Relaxed structures: amorphous SiO2/HfO2 with an oxide layer of 50% Bi and 50% Ti

Each slab has the added oxide between SiO2 below and HfO2 above. Learned potentials melted, quenched and relaxed it. DFT then relaxed only its middle, for up to 12 steps.

A slab (Bi4Hf24O110Si24Ti4), relaxed in r2SCAN:
166
Lattice="10.5 0 0 0 10.5 0 0 0 29" pbc="T T F"
O 4.05 3.231 5.044
O 6.595 4.036 5.116
O 1.349 4.02 5.296
O 7.47 6.649 5.307
O 6.12 1.372 5.453
O 3.249 5.728 5.526
O 5.039 7.69 5.462
Si 5.555 2.891 5.628
O 9.084 4.483 5.715
O 6.96 9.418 5.663
Si 2.902 4.169 5.776
Si 7.578 5.099 5.881
Si 6.583 7.89 5.943
O 8.576 0.774 6.135
Si 0.034 3.964 6.281
Si 3.808 7.034 6.291
Si 7.029 0.372 6.389
O 2.605 8.134 6.4
O 0.534 10.145 6.632
O 0.008 2.388 6.668
Si 9.966 0.881 6.945
O 5.448 2.96 7.235
Si 1.488 8.949 7.286
O 2.979 3.756 7.367
O 6.995 5.216 7.416
O 0.316 5.029 7.472
O 6.71 7.757 7.567
O 4.504 6.445 7.665
O 0.514 7.755 7.842
O 6.599 0.377 8.014
Si 6.077 6.374 8.134
Si 4.164 3.02 8.192
O 2.411 9.719 8.372
O 9.461 0.794 8.475
Si 0.559 6.25 8.483
O 3.743 1.508 8.6
Si 2.522 0.608 9.226
O 2.077 6.274 9.166
O 1.123 1.338 9.44
O 4.527 3.805 9.572
Si 6.833 0.503 9.676
O 6.311 6.317 9.684
O 10.123 5.882 9.817
Si 9.928 0.922 9.984
O 6.252 1.977 10.263
O 8.266 0.364 10.383
O 5.956 9.751 10.368
O 3.133 0.12 10.657
O 9.688 2.402 10.676
Si 2.522 6.566 10.695
Si 5.38 3.223 10.836
O 0.062 10.28 11.026
Si 5.655 6.139 11.119
O 4.043 6.224 11.07
O 2.259 8.117 11.132
Si 10.44 5.651 11.409
O 6.052 4.594 11.533
O 1.557 5.623 11.621
Si 2.904 9.475 11.732
Si 5.844 9.081 11.838
O 6.193 7.462 11.944
O 4.419 2.655 12.025
O 9.892 7.027 12.099
Si 9.585 2.722 12.225
O 9.884 4.344 12.263
O 4.319 9.15 12.437
Si 0.402 0.05 12.547
O 6.663 10.029 12.89
O 1.936 10.122 12.904
O 0.141 1.62 12.976
O 8.194 2.352 13.016
O 9.972 9.495 13.43
Si 9.885 7.841 13.472
Ti 7.171 1.017 13.778
Bi 3.741 2.656 13.934
O 8.463 7.478 14.184
O 0.621 7.395 14.436
O 5.699 1.996 14.573
O 4.646 4.379 14.878
O 8 0.309 15.152
O 7.634 4.817 15.535
Ti 6.237 3.712 15.771
Ti 8.288 6.882 15.85
Bi 9.898 0.044 15.988
O 10.076 2.185 15.992
O 9.865 5.732 16.132
Bi 4.296 6.213 16.229
Ti 0.961 6.905 16.164
O 2.143 5.513 16.358
O 6.653 7.398 16.548
O 3.288 1.453 16.641
O 7.291 2.467 16.605
Hf 9.272 3.792 16.606
O 2.078 8.334 16.596
Bi 4.367 10.204 16.59
O 9.053 8.396 16.671
O 5.624 4.747 17.288
O 6.243 10.287 17.82
O 0.236 3.9 18.041
O 8.784 0.06 18.105
Hf 7.524 8.635 18.119
O 3.444 6.624 18.256
O 8.498 6.644 18.345
O 0.73 6.901 18.263
O 0.903 10.374 18.316
Hf 7.251 1.542 18.416
O 2.929 3.418 18.418
O 3.429 10.097 18.442
O 8.252 3.621 18.453
Hf 2.305 1.401 18.552
Hf 1.81 5.109 18.597
Hf 1.96 8.625 18.669
Hf 7.003 5.377 18.85
O 5.677 2.35 19.14
O 6.133 7.354 19.108
O 0.455 1.815 19.779
Hf 9.761 3.468 19.901
Hf 9.805 6.917 19.9
Hf 9.907 10.482 19.851
Hf 4.268 3.396 19.969
Hf 4.431 6.836 20.003
O 5.563 5.042 20.142
O 0.409 8.661 20.085
O 8.385 8.73 20.061
O 8.381 1.613 20.229
O 0.42 5.176 20.171
O 3.127 1.721 20.343
O 3.043 5.181 20.347
O 3.088 8.313 20.333
O 8.347 5.194 20.418
O 4.272 3.389 22.029
O 9.522 3.391 22.023
O 4.27 6.887 22.022
O 9.519 6.889 22.017
O 4.275 10.393 22.028
O 9.524 10.394 22.021
O 1.742 3.39 22.223
O 6.991 3.388 22.221
O 1.739 6.89 22.212
O 6.99 6.889 22.211
O 1.745 10.392 22.222
O 6.992 10.389 22.219
Hf 2.859 1.642 22.513
Hf 8.108 1.639 22.506
Hf 2.856 5.142 22.506
Hf 8.106 5.139 22.5
Hf 2.856 8.639 22.504
Hf 8.106 8.639 22.498
Hf 0.267 3.39 23.611
Hf 5.52 3.388 23.614
Hf 0.267 6.889 23.604
Hf 5.519 6.887 23.606
Hf 0.269 10.389 23.609
Hf 5.52 10.386 23.613
O 1.413 1.64 24.036
O 4.222 1.642 23.992
O 6.664 1.636 24.032
O 9.47 1.642 23.983
O 1.411 5.143 24.03
O 4.22 5.143 23.984
O 6.664 5.14 24.028
O 9.469 5.145 23.979
O 1.414 8.637 24.028
O 4.222 8.638 23.979
O 6.665 8.635 24.028
O 9.471 8.64 23.974

A slab (Bi4Hf24O110Si24Ti4), relaxed in r2SCAN:
166
Lattice="10.5 0 0 0 10.5 0 0 0 29" pbc="T T F"
O 5.556 5.339 5.159
O 2.915 6.08 5.186
O 3.831 10.454 5.199
O 4.749 7.971 5.28
O 6.627 9.704 5.303
O 1.243 9.675 5.434
O 7.293 3.114 5.711
Si 4.431 6.442 5.665
O 9.223 9.119 5.701
Si 5.069 9.499 5.738
O 1.045 4.351 5.82
O 0.517 7.113 5.818
Si 2.395 0.167 5.997
O 1.891 1.73 6.052
O 9.864 2.401 6.123
Si 1.555 5.878 6.076
Si 6.113 4.17 6.158
Si 0.204 8.68 6.21
Si 7.862 9.688 6.379
Si 0.844 2.901 6.556
O 4.822 3.277 6.63
Si 8.362 2.306 6.689
O 8.015 0.734 6.868
O 4.457 6.346 7.279
O 5.171 9.845 7.338
O 6.718 4.893 7.497
O 2.683 10.059 7.484
O 7.599 8.615 7.594
O 1.917 5.953 7.657
O 0.293 8.938 7.817
Si 4.509 2.993 8.21
O 8.348 3.036 8.16
O 0.941 3.118 8.17
Si 3.371 5.82 8.342
Si 4.021 10.445 8.319
O 3.85 1.557 8.409
Si 7.117 3.914 8.74
O 3.652 4.265 8.759
O 5.866 2.961 9.092
Si 7.679 8.743 9.235
Si 0.15 9.107 9.414
O 3.431 6.806 9.62
O 3.843 9.507 9.606
O 9.079 9.39 9.691
Si 0.933 3.454 9.779
O 7.51 7.248 9.822
O 7.725 4.662 9.982
O 0.494 7.636 10.03
O 6.564 9.703 9.95
O 1.034 10.283 10.021
O 0.849 5.052 10.079
Si 3.76 8.122 10.447
O 2.358 2.905 10.48
O 10.37 2.772 10.838
Si 7.788 6.02 10.837
Si 0.32 6.337 10.949
O 5.125 7.999 11.296
O 9.294 6.135 11.421
Si 5.853 9.541 11.424
Bi 2.434 0.424 11.545
O 2.625 8.498 11.568
O 4.749 0.093 11.83
O 3.804 4.917 11.777
Si 2.914 3.614 11.887
O 6.709 5.835 11.987
O 1.159 6.55 12.337
Si 0.262 2.674 12.446
O 3.717 2.415 12.623
O 6.907 9.346 12.629
O 1.481 3.791 12.711
O 0.823 1.238 12.895
Si 2.169 7.682 12.928
Hf 5.101 5.828 13.092
O 9.509 3.045 13.421
O 3.479 6.986 13.567
O 1.519 8.723 13.947
O 6.458 1.809 14.168
Ti 4.836 2.449 14.152
O 4.81 4.296 14.336
Ti 6.386 8.772 14.312
O 8.498 5.241 14.359
O 6.237 6.993 14.422
Bi 8.31 0.831 14.758
Si 9.365 3.975 14.777
O 8.057 8.818 14.936
Bi 2.165 5.216 15.197
Ti 8.428 6.901 15.157
O 10.223 7.129 15.315
O 3.858 1.59 15.429
O 0.346 4.183 15.401
O 5.314 9.756 15.385
Hf 0.927 8.617 15.917
Bi 1.497 1.504 16.038
O 8.642 3.084 15.959
O 10.399 10.464 15.978
O 2.37 7.093 16.458
O 2.482 9.999 16.465
O 7.773 0.46 16.674
Hf 4.352 0.124 16.831
O 2.719 3.866 16.774
O 7.912 6.598 16.803
O 10.465 1.919 17.748
O 10.256 8.597 17.676
O 5.061 1.886 17.856
Hf 9.267 10.476 17.939
Hf 8.96 3.365 18.008
O 4.574 5.281 18.018
O 4.739 8.807 17.97
O 9.903 5.206 18.057
Hf 3.628 7.035 18.074
O 2.572 1.526 18.164
Ti 3.555 3.248 18.245
Hf 8.966 7.213 18.411
O 7.937 9.111 18.747
O 7.218 3.916 18.828
O 8.138 1.593 18.91
O 2.162 6.614 19.187
Hf 1.001 1.835 19.535
Hf 6.271 1.894 19.466
O 2.226 3.671 19.471
Hf 5.957 5.288 19.512
O 7.246 6.819 19.457
Hf 6.137 8.689 19.512
Hf 0.799 5.289 19.563
O 10.345 0.236 19.803
O 5.445 0.068 19.93
O 10.158 3.408 19.924
O 4.908 3.461 19.965
O 4.805 7.081 19.954
O 10.052 6.824 20.051
O 0.889 1.762 21.634
O 6.139 1.762 21.632
O 0.89 5.262 21.636
O 6.14 5.263 21.634
O 0.893 8.757 21.639
O 6.141 8.76 21.635
O 3.612 1.77 21.828
O 8.862 1.761 21.826
O 3.611 5.272 21.83
O 8.863 5.265 21.83
O 3.612 8.767 21.829
O 8.864 8.761 21.829
Hf 4.728 0.018 22.116
Hf 9.978 0.012 22.117
Hf 4.727 3.521 22.116
Hf 9.977 3.513 22.117
Hf 4.73 7.019 22.118
Hf 9.981 7.013 22.121
Hf 2.142 1.768 23.218
Hf 7.39 1.761 23.217
Hf 2.142 5.268 23.222
Hf 7.393 5.262 23.219
Hf 2.145 8.766 23.223
Hf 7.393 8.761 23.219
O 0.847 0.018 23.591
O 3.288 0.019 23.641
O 6.095 0.016 23.591
O 8.537 0.012 23.641
O 0.846 3.518 23.592
O 3.288 3.52 23.642
O 6.096 3.516 23.59
O 8.537 3.51 23.64
O 0.851 7.013 23.597
O 3.294 7.02 23.649
O 6.1 7.014 23.592
O 8.542 7.014 23.647

A slab (Bi4Hf24O110Si24Ti4), relaxed in r2SCAN:
166
Lattice="10.5 0 0 0 10.5 0 0 0 29" pbc="T T F"
O 7.792 6.409 5.151
O 9.318 0.576 5.265
O 4.4 3.028 5.341
O 6.5 4.325 5.304
O 5.131 6.697 5.259
O 0.735 9.336 5.289
O 9.634 3.344 5.435
O 1.735 3.892 5.527
O 2.828 7.731 5.548
O 7.236 1.981 5.59
O 10.344 5.91 5.642
Si 6.416 5.857 5.726
Si 8.843 1.992 5.925
Si 5.953 2.95 5.906
O 9.013 8.357 5.905
Si 0.259 4.372 6.046
Si 9.833 9.723 6.001
Si 9.035 6.769 6.107
Si 2.049 9.017 6.146
Si 3.193 3.701 6.255
O 2.794 10.474 6.254
Si 3.943 6.858 6.362
O 3.531 5.275 6.736
O 3.059 2.506 7.377
O 6.294 5.914 7.355
O 9.304 1.963 7.494
O 5.747 2.725 7.495
Si 2.815 0.906 7.606
O 4.352 7.884 7.598
O 1.593 8.544 7.629
O 9.842 10.011 7.601
O 0.318 4.396 7.673
O 8.743 6.346 7.679
Si 10.226 0.905 8.328
O 1.346 0.961 8.297
O 3.918 0.04 8.492
Si 7.461 5.685 8.457
O 7.516 4.09 8.774
O 1.863 6.281 8.848
Si 4.374 9.003 8.774
Si 6.36 2.94 8.956
Si 0.895 4.992 9.043
Si 1.86 7.878 9.074
O 5.865 9.273 9.312
O 6.799 1.45 9.428
O 1.681 3.815 9.812
O 3.265 8.354 9.765
O 9.8 0.912 9.899
O 7.238 6.381 9.917
O 5.233 3.485 9.977
O 10.195 5.507 9.997
O 0.724 8.407 10.072
Si 6.362 0.064 10.173
O 7.72 10.04 10.844
Si 9.095 0.287 11.21
O 5.185 0.388 11.239
Si 1.939 3.631 11.412
Si 4.942 3.936 11.511
Si 7.256 6.028 11.517
Si 10.173 5.563 11.619
O 3.392 4.341 11.704
Si 0.604 8.511 11.68
O 1.925 2.099 11.819
O 5.938 5.154 11.876
O 8.621 5.227 11.956
O 9.967 9.636 11.964
O 0.759 4.497 12.18
O 0.095 7.048 12.162
O 8.845 1.337 12.418
O 5.266 2.71 12.524
O 7.273 7.325 12.493
O 1.881 9.136 12.456
Si 5.109 1.101 12.694
Bi 1.592 0.638 13.378
O 3.744 0.731 13.489
O 6.321 0.553 13.593
Ti 8.136 0.838 14.057
Ti 8.043 7.541 14.163
Bi 3.872 8.678 14.177
O 9.488 6.601 14.686
O 7.967 9.323 14.693
O 3.428 6.729 14.785
O 7.813 2.339 14.977
O 9.742 0.785 15.146
O 2.244 9.692 15.19
O 6.815 7.121 15.408
Bi 4.976 2.592 15.788
O 10.461 3.561 15.866
O 5.018 9.316 15.911
O 3.06 3.566 15.961
Ti 9.286 2.199 16.185
O 5.415 4.7 16.195
Ti 6.754 9.188 16.248
Hf 3.465 5.623 16.326
Hf 10.182 5.665 16.312
O 1.61 5.341 16.86
O 7.245 0.18 17.05
O 8.374 5.213 17.031
Hf 6.561 6.024 17.198
Hf 2.035 9.862 17.174
O 2.526 1.337 17.369
O 10.22 7.289 17.433
O 2.688 7.981 17.354
Hf 1.545 3.27 17.496
O 7.96 2.667 17.607
O 5.167 1.827 17.711
O 10.469 1.77 17.741
O 6.906 8.003 17.803
O 4.489 6.268 18.047
O 10.491 4.435 18.494
O 3.187 3.578 18.739
O 0.522 9.663 18.652
Hf 6.933 1.261 18.845
Hf 8.612 4.058 18.838
O 3.271 9.926 18.861
O 6.785 4.976 18.963
Hf 3.629 7.979 19.118
Hf 3.657 1.419 19.181
Hf 0.092 7.779 19.214
O 5.767 10.26 19.418
O 8.467 10.355 19.413
Hf 10.318 0.907 19.536
Hf 7.081 8.799 19.667
Bi 4.734 4.644 19.823
O 1.699 1.766 19.95
O 8.779 2.343 20.006
O 1.926 7.426 20.003
O 8.801 7.618 20.033
O 5.368 2.387 20.06
O 5.397 7.632 20.086
O 0.075 0.813 21.703
O 3.572 0.814 21.703
O 7.073 0.815 21.704
O 0.075 6.064 21.695
O 3.576 6.065 21.695
O 7.077 6.065 21.696
O 0.075 3.34 21.893
O 3.572 3.34 21.89
O 7.074 3.341 21.892
O 0.075 8.591 21.892
O 3.58 8.593 21.892
O 7.078 8.594 21.889
Hf 1.823 2.223 22.185
Hf 5.323 2.225 22.182
Hf 8.823 2.225 22.184
Hf 1.827 7.477 22.175
Hf 5.328 7.477 22.176
Hf 8.825 7.476 22.178
Hf 0.076 4.812 23.28
Hf 3.574 4.813 23.278
Hf 7.075 4.813 23.28
Hf 0.076 10.06 23.286
Hf 3.578 10.06 23.285
Hf 7.077 10.061 23.286
O 1.824 6.105 23.648
O 5.325 6.108 23.65
O 1.823 0.853 23.661
O 5.32 0.857 23.659
O 8.827 0.855 23.659
O 1.826 3.663 23.71
O 5.323 3.667 23.704
O 8.824 3.665 23.707
O 8.828 6.106 23.652
O 1.828 8.911 23.705
O 5.33 8.914 23.707
O 8.823 8.912 23.71

A slab (Bi4Hf24O110Si24Ti4), relaxed in r2SCAN:
166
Lattice="10.5 0 0 0 10.5 0 0 0 29" pbc="T T F"
O 3.676 7.601 5.056
O 3.082 10.198 5.19
O 2.661 4.949 5.346
O 5.307 5.463 5.271
O 2.122 2.226 5.353
O 0.123 4.007 5.548
O 5.762 9.239 5.563
Si 3.829 6.07 5.653
Si 4.127 9.036 5.735
O 0.396 0.261 5.781
O 7.866 4.524 5.805
O 7.292 7.121 5.796
Si 1.979 0.696 5.928
O 8.884 2.026 5.906
Si 1.704 3.715 5.909
O 8.358 9.813 5.86
Si 9.169 3.607 6.23
Si 6.698 5.622 6.152
Si 7.172 8.71 6.229
Si 9.377 0.523 6.358
O 3.804 6.419 7.236
O 4.008 9.13 7.352
O 2.336 0.606 7.523
O 1.901 3.538 7.512
O 6.119 5.39 7.704
O 9.402 3.874 7.815
O 7.287 8.563 7.863
O 9.405 0.626 7.985
O 8.967 6.445 8.099
Si 3.455 10.267 8.347
Si 4.685 5.792 8.427
Si 9.754 5.168 8.72
O 0.86 5.498 8.772
Si 8.414 7.812 8.773
O 4.608 0.813 8.87
Si 1.971 4.311 8.918
O 9.738 8.729 8.909
O 3.559 4.699 9.064
Si 9.706 10.287 9.331
O 3.013 9.417 9.647
O 5.009 6.638 9.76
O 0.578 0.176 10.111
O 1.268 3.427 10.14
O 9.404 4.8 10.221
O 7.833 7.483 10.246
O 6.608 1.769 10.336
Si 5.091 1.232 10.392
O 8.462 10.448 10.359
O 9.239 2.344 10.631
Si 10.269 3.571 10.862
Si 8.02 1.361 11.037
O 4.202 2.337 11.205
Si 3.59 9.42 11.161
O 4.964 10.309 11.24
Si 4.703 6.612 11.37
O 3.798 7.923 11.702
Si 0.909 10.451 11.684
Si 7.677 7.148 11.81
O 3.986 5.264 11.916
O 2.47 10.199 12.024
O 6.124 6.851 12.121
O 0.119 9.123 12.158
O 10.466 3.942 12.402
O 8.63 6.013 12.381
O 0.45 1.253 12.506
O 7.834 1.221 12.62
Ti 3.775 3.528 12.558
O 8.175 8.432 12.747
Si 9.713 8.634 13.389
Ti 9.096 4.675 13.525
O 2.228 2.936 13.555
Si 0.819 2.123 13.821
O 7.494 4 13.779
O 4.889 3.438 13.896
Bi 7.187 10.296 14
O 10.35 7.422 14.169
O 9.344 9.859 14.407
O 9.967 2.832 14.479
O 1.123 1.075 15.06
O 9.411 5.269 15.263
Hf 6.282 4.307 15.351
O 6.183 6.246 15.561
O 5.202 0.732 15.675
Bi 3.411 2.011 15.802
O 7.999 0.822 15.861
Hf 10.129 0.187 16.201
Ti 9.791 3.58 16.173
Bi 0.228 6.879 16.195
O 7.08 8.818 16.161
O 4.474 8.16 16.258
Si 5.986 7.613 16.436
O 0.823 9.064 16.407
O 4.707 3.587 16.502
O 7.782 3.613 16.541
O 0.986 4.08 16.493
Ti 6.501 0.557 16.867
O 10.109 2.013 17.304
Bi 2.86 8.381 17.588
O 9.297 7.142 17.813
O 2.801 2.279 17.997
O 6.38 7.267 18.001
O 3.066 10.334 17.972
O 6.196 1.978 18.109
O 9.378 10.049 18.06
O 9.666 4.427 18.311
O 6.345 9.94 18.338
O 2.773 4.771 18.406
Hf 1.107 3.48 18.48
O 6.164 4.649 18.466
Hf 7.965 8.58 18.513
Hf 4.432 3.519 18.609
Hf 7.835 3.464 18.627
O 0.961 7.044 19.497
O 4.248 7.176 19.555
O 0.906 1.893 19.718
Hf 9.7 6.036 19.715
Hf 9.807 0.575 19.805
Hf 2.734 0.701 19.76
O 8.154 1.86 19.757
Hf 6.06 6.179 19.796
Hf 6.09 0.705 19.887
Hf 2.635 6.071 19.929
O 4.442 2.011 19.97
O 7.957 7.191 19.998
O 0.92 4.613 20.262
O 4.482 4.733 20.333
O 7.979 4.674 20.268
O 8.017 9.837 20.274
O 1.033 9.967 20.271
O 4.463 10.027 20.336
O 2.722 0.587 21.932
O 6.222 0.59 21.927
O 9.713 0.589 21.929
O 2.724 5.838 21.937
O 6.227 5.841 21.938
O 9.716 5.84 21.94
O 2.727 3.31 22.125
O 6.223 3.313 22.131
O 9.722 3.313 22.128
O 2.725 8.56 22.128
O 6.228 8.559 22.131
O 9.724 8.559 22.128
Hf 0.975 4.426 22.417
Hf 4.475 4.426 22.419
Hf 7.973 4.429 22.422
Hf 0.974 9.674 22.413
Hf 4.477 9.673 22.412
Hf 7.975 9.675 22.412
Hf 2.724 1.837 23.515
Hf 6.223 1.835 23.515
Hf 9.721 1.839 23.514
Hf 2.726 7.089 23.52
Hf 6.227 7.088 23.525
Hf 9.724 7.09 23.524
O 0.967 0.542 23.885
O 4.477 0.539 23.885
O 7.97 0.542 23.886
O 0.976 2.982 23.938
O 4.472 2.982 23.944
O 7.973 2.984 23.945
O 0.976 5.792 23.892
O 4.475 5.792 23.894
O 7.972 5.792 23.902
O 0.975 8.235 23.943
O 4.476 8.234 23.942
O 7.978 8.237 23.947

A slab (Bi4Hf24O110Si24Ti4), relaxed in r2SCAN:
166
Lattice="10.5 0 0 0 10.5 0 0 0 29" pbc="T T F"
O 2.317 4.683 5.044
O 4.77 3.497 5.238
O 10.159 4.002 5.207
O 4.715 6.122 5.315
O 7.372 3.883 5.597
Si 3.841 4.795 5.637
O 1.594 2.268 5.818
Si 1.159 3.825 5.833
O 6.919 7.622 5.849
O 6.469 1.469 6.07
Si 6.066 3.047 6.121
O 2.811 0.039 6.191
Si 8.874 3.632 6.158
O 8.157 9.908 6.191
Si 5.41 7.195 6.325
O 4.389 8.449 6.393
O 8.982 2.022 6.452
O 9.612 7.793 6.605
Si 7.846 0.887 6.747
Si 8.081 8.376 6.732
Si 2.26 1.358 6.967
Si 3.17 9.232 7.084
O 3.602 4.779 7.236
O 1.856 8.238 7.25
O 1.033 4.197 7.42
O 8.996 4.578 7.481
O 5.712 3.369 7.693
Si 0.318 7.854 7.726
O 3.384 2.216 7.779
O 5.585 6.609 7.84
O 1.217 0.791 8.07
Si 4.162 3.597 8.178
O 7.768 0.681 8.333
Si 10.361 4.846 8.334
O 7.567 8.204 8.292
O 0.245 6.421 8.5
O 3.718 9.927 8.46
O 10.392 9.069 8.702
Si 6.733 6.933 8.968
Si 0.524 10.473 9.261
O 7.617 5.623 9.376
O 8 2.899 9.623
Si 8.284 1.312 9.723
O 3.852 3.917 9.696
O 10.017 4.448 9.846
O 9.85 0.872 9.918
Si 8.374 4.383 10.142
Si 3.366 10.077 10.066
O 1.741 10.08 10.273
O 6.072 7.383 10.356
O 4.002 0.904 10.752
O 7.44 0.724 10.936
O 3.962 8.806 10.862
Si 3.05 3.867 11.115
O 1.754 2.883 11.272
O 2.682 5.403 11.438
Si 5.295 8.158 11.534
O 8.195 4.489 11.704
Bi 0.999 6.541 11.713
O 4.176 3.221 12.115
O 6.319 9.249 12.146
Si 4.203 1.599 12.233
Si 6.856 0.249 12.354
O 5.638 1.177 12.809
O 4.851 7.228 12.773
O 2.012 7.78 13.044
O 0.078 0.403 13.242
O 3.049 1.171 13.303
Bi 1.209 2.18 13.252
O 0.28 5.355 13.303
O 7.965 0.316 13.495
Bi 8.573 5.196 13.61
Ti 3.443 7.293 13.964
Si 9.363 0.079 14.246
O 8.467 3.235 14.265
O 2.951 5.654 14.471
O 9.348 9.057 14.867
Ti 1.305 5.504 15.34
O 3.749 8.407 15.432
O 9.442 1.046 15.635
O 9.848 5.268 15.56
O 6.512 1.808 15.87
Ti 8.046 2.537 15.899
O 1.75 0.914 16.028
Bi 3.462 2.141 16.231
O 1.333 6.998 16.319
Si 8.579 8.923 16.324
O 7.293 9.866 16.299
O 1.693 4.082 16.379
O 8.096 7.375 16.647
O 4.398 0.207 16.695
O 7.615 4.254 16.708
Si 3.866 9.161 16.822
Ti 8.821 5.667 16.935
Hf 0.267 0.731 17.261
O 9.752 9.332 17.438
Hf 6.327 0.502 17.688
O 10.296 2.575 17.866
O 4.992 8.586 17.864
O 2.575 9.073 17.897
O 5.174 2.46 18.035
O 10.383 5.622 18.084
O 7.764 1.981 18.174
O 2.57 2.269 18.231
O 5.402 5.663 18.312
Hf 1.416 7.349 18.317
O 2.507 5.677 18.448
Hf 1.328 3.923 18.513
Hf 6.524 3.917 18.641
O 7.857 5.736 18.657
O 7.359 9.31 18.711
Hf 6.538 7.425 18.773
O 10.365 0.442 19.32
O 5.149 0.345 19.458
O 10.391 7.621 19.643
Hf 3.955 2.106 19.774
Hf 9.185 2.18 19.755
Hf 4.013 5.653 19.84
Hf 3.891 9.242 19.835
Hf 9.06 9.37 19.767
Hf 9.382 5.796 19.942
O 10.413 3.968 20.026
O 5.127 3.892 20.121
O 7.85 3.793 20.227
O 2.622 3.898 20.241
O 2.612 7.541 20.157
O 5.165 7.481 20.183
O 2.782 0.404 20.332
O 7.958 7.47 20.345
O 8.079 0.547 20.413
O 3.84 2.205 21.946
O 9.091 2.202 21.95
O 3.836 5.712 21.944
O 9.088 5.701 21.948
O 3.842 9.203 21.942
O 9.094 9.196 21.95
O 1.315 2.205 22.138
O 6.568 2.203 22.143
O 1.312 5.706 22.138
O 6.563 5.703 22.14
O 1.317 9.204 22.137
O 6.568 9.203 22.143
Hf 2.433 0.454 22.427
Hf 7.683 0.452 22.436
Hf 2.429 3.957 22.429
Hf 7.68 3.955 22.434
Hf 2.432 7.455 22.426
Hf 7.681 7.453 22.433
Hf 5.096 2.202 23.53
Hf 10.348 2.202 23.531
Hf 5.093 5.705 23.529
Hf 10.346 5.703 23.53
Hf 5.096 9.202 23.528
Hf 10.351 9.2 23.529
O 3.804 0.456 23.899
O 9.057 0.455 23.905
O 3.8 3.959 23.899
O 9.054 3.955 23.904
O 3.803 7.459 23.9
O 9.054 7.452 23.906
O 0.997 0.452 23.951
O 6.244 0.452 23.956
O 0.994 3.954 23.953
O 6.241 3.954 23.956
O 0.996 7.454 23.953
O 6.244 7.451 23.956
